Relaxed crystal structures

BaAu2Sn2 (P4/nmm), relaxed in r2SCAN+rVV10:
{"group": "P4/nmm", "origin": 2, "cell": {"a": 4.81, "c": 11.161}, "sites": [["Ba", "2c", 0.25, 0.25, 0.2426], ["Au", "2a", 0.75, 0.25, 0], ["Au", "2c", 0.25, 0.25, 0.6305], ["Sn", "2b", 0.75, 0.25, 0.5], ["Sn", "2c", 0.25, 0.25, 0.8754]]}

CaCu2Sn2 (C2/m), relaxed in r2SCAN+rVV10:
{"group": "C2/m", "cell": {"a": 10.92, "b": 4.173, "c": 4.789, "beta": 107.45}, "sites": [["Ca", "2a", 0, 0, 0], ["Cu", "4i", 0.2617, 0, 0.8658], ["Sn", "4i", 0.3574, 0, 0.4308]]}

Lu2NiSn2 (C2/m), relaxed in r2SCAN+rVV10:
{"group": "C2/m", "cell": {"a": 10.57, "b": 4.315, "c": 10.599, "beta": 116.54}, "sites": [["Lu", "4i", 0.001, 0, 0.1689], ["Lu", "4i", 0.1824, 0, 0.6205], ["Ni", "4i", 0.2856, 0, 0.169], ["Sn", "4i", 0.3395, 0, 0.9418], ["Sn", "4i", 0.4674, 0, 0.6201]]}
